Relaxed structures: Im-3m Li(110) on I4/mcm Zr2Si(211)

15 cells of Li(110) on 3 of Zr2Si(211), with [1-1-1] along [11-3]; the film is strained by +3.8% and +1.2% in the plane and −1.4% along its normal. The learned potential PET-MAD placed the film on the substrate, for up to three pairs of terminations. DFT then relaxed up to 6 Å on each side of the interface, with the rest of the substrate held and the rest of the film rigid, and the same atoms of each slab alone.

The interface (Li75Si30Zr60), relaxed in r2SCAN+rVV10:
165
Lattice="3.8958 8.3394 0 -12.2281 8.3394 0 0 0 36" pbc="T T F"
Si -0.789 1.375 6.552
Si -7.643 9.715 6.552
Si -2.268 9.715 6.552
Zr -3.529 5.224 6.856
Zr 1.846 5.224 6.856
Zr -5.007 13.563 6.856
Zr -6.291 7.318 7.122
Zr -0.917 7.318 7.122
Zr -7.77 15.658 7.122
Zr -10.366 10.186 7.212
Zr -4.991 10.186 7.212
Zr 0.384 10.186 7.212
Zr -0.929 3.989 7.568
Zr -7.783 12.328 7.568
Zr -2.408 12.328 7.568
Si -8.955 7.863 7.708
Si -3.581 7.863 7.708
Si 1.794 7.863 7.708
Si -4.92 5.917 9.084
Si 0.455 5.917 9.084
Si -6.398 14.256 9.084
Zr -0.713 1.396 9.33
Zr -7.566 9.736 9.33
Zr -2.192 9.736 9.33
Zr -3.511 3.541 9.628
Zr -10.364 11.881 9.628
Zr -4.99 11.881 9.628
Zr -7.603 6.415 9.753
Zr -2.229 6.415 9.753
Zr -9.082 14.755 9.753
Zr -10.363 8.549 10.091
Zr -4.988 8.549 10.091
Zr 0.387 8.549 10.091
Si -0.825 4.034 10.367
Si -7.679 12.374 10.367
Si -2.304 12.374 10.367
Si -2.128 2.134 11.652
Si -8.982 10.473 11.652
Si -3.607 10.473 11.652
Zr -4.799 5.95 11.891
Zr 0.576 5.95 11.891
Zr -6.278 14.29 11.891
Zr -7.593 8.082 12.225
Zr -2.218 8.082 12.225
Zr 3.156 8.082 12.225
Zr 0.559 2.62 12.37
Zr -6.294 10.96 12.37
Zr -0.92 10.96 12.37
Zr -2.235 4.752 12.704
Zr -9.088 13.091 12.704
Zr -3.713 13.091 12.704
Si -10.28 8.569 12.943
Si -4.905 8.569 12.943
Si 0.469 8.569 12.943
Si -6.21 6.665 14.23
Si -0.836 6.666 14.231
Si -7.694 15.007 14.225
Zr -2.028 2.139 14.49
Zr -8.886 10.485 14.494
Zr -3.505 10.482 14.495
Zr -4.818 4.28 14.828
Zr 0.559 4.279 14.82
Zr -6.296 12.622 14.818
Zr -8.902 7.147 14.947
Zr 1.848 7.149 14.957
Zr -3.524 7.155 14.951
Zr -6.307 9.302 15.246
Zr -11.676 9.297 15.276
Zr -0.934 9.299 15.276
Si -2.12 4.767 15.484
Si -8.995 13.105 15.506
Si -3.604 13.106 15.5
Si -3.448 2.838 16.839
Si -10.304 11.177 16.867
Si -4.924 11.177 16.851
Zr -7.623 15.004 17.033
Zr -6.167 6.684 17.052
Zr -0.786 6.69 17.059
Zr -8.898 8.811 17.355
Zr -3.548 8.815 17.41
Zr 1.847 8.806 17.376
Zr -0.742 3.382 17.467
Zr -7.609 11.723 17.471
Zr -2.221 11.783 17.53
Zr -3.541 5.513 17.68
Zr -5.06 13.833 17.721
Zr 1.825 5.49 17.787
Si -6.254 9.344 17.995
Si -11.609 9.26 18.08
Si -0.893 9.32 18.088
Li -3.226 2.724 19.358
Li -4.903 11.027 19.513
Li -10.284 11.136 19.5
Li -0.841 5.127 19.885
Li 3.336 7.375 19.864
Li -10.034 7.734 19.906
Li -5.447 7.9 19.902
Li 0.442 8.046 19.944
Li -7.009 5.335 19.982
Li -2.449 7.655 20.001
Li -7.435 13.275 19.962
Li -7.705 9.821 20.076
Li -0.671 1.78 20.167
Li -1.868 10.523 20.248
Li -4.327 5.169 20.442
Li 1.402 5.886 21.819
Li -5.329 12.737 22.101
Li -7.911 7.205 22.194
Li -8.825 12.019 22.23
Li -3.404 2.651 22.265
Li -10.238 9.409 22.31
Li -0.092 3.342 22.415
Li -2.245 5.471 22.411
Li -3.514 10.145 22.352
Li -4.546 7.391 22.511
Li -0.961 8.22 22.539
Li 2.417 8.667 22.502
Li -7.533 14.925 22.493
Li -5.922 4.456 22.559
Li -6.572 9.958 22.553
Li 0.32 0.683 24.81
Li -1.866 2.907 24.81
Li 1.619 3.463 24.81
Li -4.052 5.131 24.81
Li -0.567 5.687 24.81
Li 2.917 6.243 24.81
Li -9.722 6.798 24.81
Li -6.238 7.354 24.81
Li -2.753 7.91 24.81
Li 0.731 8.466 24.81
Li -8.424 9.578 24.81
Li -4.939 10.134 24.81
Li -1.455 10.69 24.81
Li -7.125 12.358 24.81
Li -3.64 12.914 24.81
Li -3.605 2.613 27.204
Li -0.121 3.169 27.204
Li -5.791 4.837 27.204
Li -2.307 5.392 27.204
Li 1.178 5.948 27.204
Li -7.977 7.06 27.204
Li -4.493 7.616 27.204
Li -1.008 8.172 27.204
Li 2.476 8.728 27.204
Li -10.163 9.284 27.204
Li -6.679 9.84 27.204
Li -3.194 10.396 27.204
Li -8.864 12.064 27.204
Li -5.38 12.62 27.204
Li -7.566 14.844 27.204
Li 0.32 0.683 29.546
Li -1.866 2.907 29.546
Li 1.618 3.463 29.546
Li -4.052 5.131 29.546
Li -0.568 5.687 29.546
Li 2.917 6.243 29.546
Li -9.723 6.799 29.546
Li -6.238 7.355 29.546
Li -2.754 7.911 29.546
Li 0.731 8.467 29.546
Li -8.424 9.579 29.546
Li -4.939 10.135 29.546
Li -1.455 10.691 29.546
Li -7.125 12.358 29.546
Li -3.641 12.914 29.546

The strained slab of Im-3m Li(110) alone (Li75), relaxed in r2SCAN+rVV10:
75
Lattice="3.8958 8.3394 0 -12.2281 8.3394 0 0 0 23.04" pbc="T T F"
Li 0.325 0.704 6.787
Li -1.861 2.928 6.787
Li 1.624 3.484 6.787
Li -4.047 5.152 6.787
Li -0.562 5.707 6.787
Li 2.922 6.263 6.787
Li -9.717 6.819 6.787
Li -6.233 7.375 6.787
Li -2.748 7.931 6.787
Li 0.737 8.487 6.787
Li -8.418 9.599 6.787
Li -4.934 10.155 6.787
Li -1.449 10.711 6.787
Li -7.12 12.379 6.787
Li -3.635 12.935 6.787
Li -3.6 2.636 9.128
Li -0.116 3.192 9.128
Li -5.786 4.86 9.128
Li -2.301 5.416 9.128
Li 1.183 5.972 9.128
Li -7.972 7.084 9.128
Li -4.487 7.64 9.128
Li -1.003 8.196 9.128
Li 2.482 8.752 9.128
Li -10.158 9.308 9.128
Li -6.673 9.864 9.128
Li -3.189 10.42 9.128
Li -8.859 12.088 9.128
Li -5.375 12.644 9.128
Li -7.561 14.867 9.128
Li 0.326 0.702 11.517
Li -1.86 2.926 11.517
Li 1.625 3.482 11.517
Li -4.046 5.15 11.517
Li -0.561 5.706 11.517
Li 2.923 6.262 11.517
Li -9.716 6.817 11.517
Li -6.232 7.373 11.517
Li -2.747 7.929 11.517
Li 0.737 8.485 11.517
Li -8.418 9.597 11.517
Li -4.933 10.153 11.517
Li -1.449 10.709 11.517
Li -7.119 12.377 11.517
Li -3.634 12.933 11.517
Li -3.599 2.632 13.911
Li -0.115 3.188 13.911
Li -5.785 4.856 13.911
Li -2.301 5.412 13.911
Li 1.184 5.968 13.911
Li -7.971 7.079 13.911
Li -4.487 7.635 13.911
Li -1.002 8.191 13.911
Li 2.482 8.747 13.911
Li -10.157 9.303 13.911
Li -6.673 9.859 13.911
Li -3.188 10.415 13.911
Li -8.858 12.083 13.911
Li -5.374 12.639 13.911
Li -7.56 14.863 13.911
Li 0.325 0.702 16.253
Li -1.86 2.926 16.253
Li 1.624 3.482 16.253
Li -4.046 5.15 16.253
Li -0.562 5.706 16.253
Li 2.923 6.262 16.253
Li -9.717 6.818 16.253
Li -6.232 7.374 16.253
Li -2.748 7.93 16.253
Li 0.737 8.486 16.253
Li -8.418 9.598 16.253
Li -4.934 10.154 16.253
Li -1.449 10.71 16.253
Li -7.12 12.377 16.253
Li -3.635 12.934 16.253
